Relaxed crystal structures

TlCuZrS3 (Cmcm), relaxed in HSE06:
{"group": "Cmcm", "cell": {"a": 3.739, "b": 14.331, "c": 9.809}, "sites": [["Tl", "4c", 0, 0.2581, 0.25], ["Cu", "4c", 0, 0.5381, 0.25], ["Zr", "4a", 0, 0, 0], ["S", "4c", 0, 0.9396, 0.25], ["S", "8f", 0, 0.3803, 0.5489]]}

BaCuScTe3 (Cmcm), relaxed in HSE06:
{"group": "Cmcm", "cell": {"a": 4.341, "b": 14.794, "c": 11.019}, "sites": [["Ba", "4c", 0, 0.247, 0.25], ["Cu", "4c", 0, 0.5323, 0.25], ["Sc", "4a", 0, 0, 0], ["Te", "4c", 0, 0.9308, 0.25], ["Te", "8f", 0, 0.3687, 0.5516]]}

BaYCuSe3 (Cmcm), relaxed in HSE06:
{"group": "Cmcm", "cell": {"a": 4.176, "b": 14.036, "c": 10.645}, "sites": [["Ba", "4c", 0, 0.2522, 0.25], ["Cu", "4c", 0, 0.5308, 0.25], ["Y", "4a", 0, 0, 0], ["Se", "4c", 0, 0.93, 0.25], ["Se", "8f", 0, 0.3666, 0.5616]]}

BaLuCuSe3 (Cmcm), relaxed in HSE06:
{"group": "Cmcm", "cell": {"a": 4.139, "b": 14, "c": 10.511}, "sites": [["Ba", "4c", 0, 0.252, 0.25], ["Cu", "4c", 0, 0.5315, 0.25], ["Lu", "4a", 0, 0, 0], ["Se", "4c", 0, 0.9308, 0.25], ["Se", "8f", 0, 0.3678, 0.558]]}

BaLuCuTeS2 (Cmcm), relaxed in HSE06:
{"group": "Cmcm", "cell": {"a": 4.069, "b": 14.514, "c": 10.899}, "sites": [["Ba", "4c", 0, 0.2161, 0.25], ["Cu", "4c", 0, 0.521, 0.25], ["Lu", "4a", 0, 0, 0], ["Te", "4c", 0, 0.9073, 0.25], ["S", "8f", 0, 0.3871, 0.5733]]}

BaYCuTeSe2 (Cmcm), relaxed in HSE06:
{"group": "Cmcm", "cell": {"a": 4.232, "b": 14.549, "c": 11.198}, "sites": [["Ba", "4c", 0, 0.2286, 0.25], ["Cu", "4c", 0, 0.5258, 0.25], ["Y", "4a", 0, 0, 0], ["Te", "4c", 0, 0.9161, 0.25], ["Se", "8f", 0, 0.3758, 0.5691]]}

RaCuScSe2S (Cmcm), relaxed in HSE06:
{"group": "Cmcm", "cell": {"a": 4.042, "b": 14.097, "c": 10.059}, "sites": [["Ra", "4c", 0, 0.2613, 0.25], ["Cu", "4c", 0, 0.5283, 0.25], ["Sc", "4a", 0, 0, 0], ["S", "4c", 0, 0.9423, 0.25], ["Se", "8f", 0, 0.3725, 0.5503]]}

BaCuThPS2 (Cmcm), relaxed in HSE06:
{"group": "Cmcm", "cell": {"a": 4.145, "b": 13.538, "c": 10.617}, "sites": [["Ba", "4c", 0, 0.258, 0.25], ["Cu", "4c", 0, 0.5218, 0.25], ["Th", "4a", 0, 0, 0], ["P", "4c", 0, 0.9313, 0.25], ["S", "8f", 0, 0.3691, 0.5687]]}

BaLuCuSeS2 (Cmcm), relaxed in HSE06:
{"group": "Cmcm", "cell": {"a": 4.02, "b": 13.762, "c": 10.38}, "sites": [["Ba", "4c", 0, 0.2421, 0.25], ["Cu", "4c", 0, 0.5307, 0.25], ["Lu", "4a", 0, 0, 0], ["Se", "4c", 0, 0.9244, 0.25], ["S", "8f", 0, 0.3747, 0.5633]]}

RaCuScSe3 (Cmcm), relaxed in HSE06:
{"group": "Cmcm", "cell": {"a": 4.097, "b": 14.24, "c": 10.291}, "sites": [["Ra", "4c", 0, 0.2526, 0.25], ["Cu", "4c", 0, 0.533, 0.25], ["Sc", "4a", 0, 0, 0], ["Se", "4c", 0, 0.9368, 0.25], ["Se", "8f", 0, 0.3742, 0.5504]]}

BaLaCuTeSe2 (Cmcm), relaxed in HSE06:
{"group": "Cmcm", "cell": {"a": 4.355, "b": 14.568, "c": 11.785}, "sites": [["Ba", "4c", 0, 0.2288, 0.25], ["Cu", "4c", 0, 0.5234, 0.25], ["La", "4a", 0, 0, 0], ["Te", "4c", 0, 0.9148, 0.25], ["Se", "8f", 0, 0.3736, 0.581]]}

BaYCuTe3 (Cmcm), relaxed in HSE06:
{"group": "Cmcm", "cell": {"a": 4.437, "b": 14.939, "c": 11.4}, "sites": [["Ba", "4c", 0, 0.249, 0.25], ["Cu", "4c", 0, 0.5309, 0.25], ["Y", "4a", 0, 0, 0], ["Te", "4c", 0, 0.9283, 0.25], ["Te", "8f", 0, 0.3643, 0.5613]]}
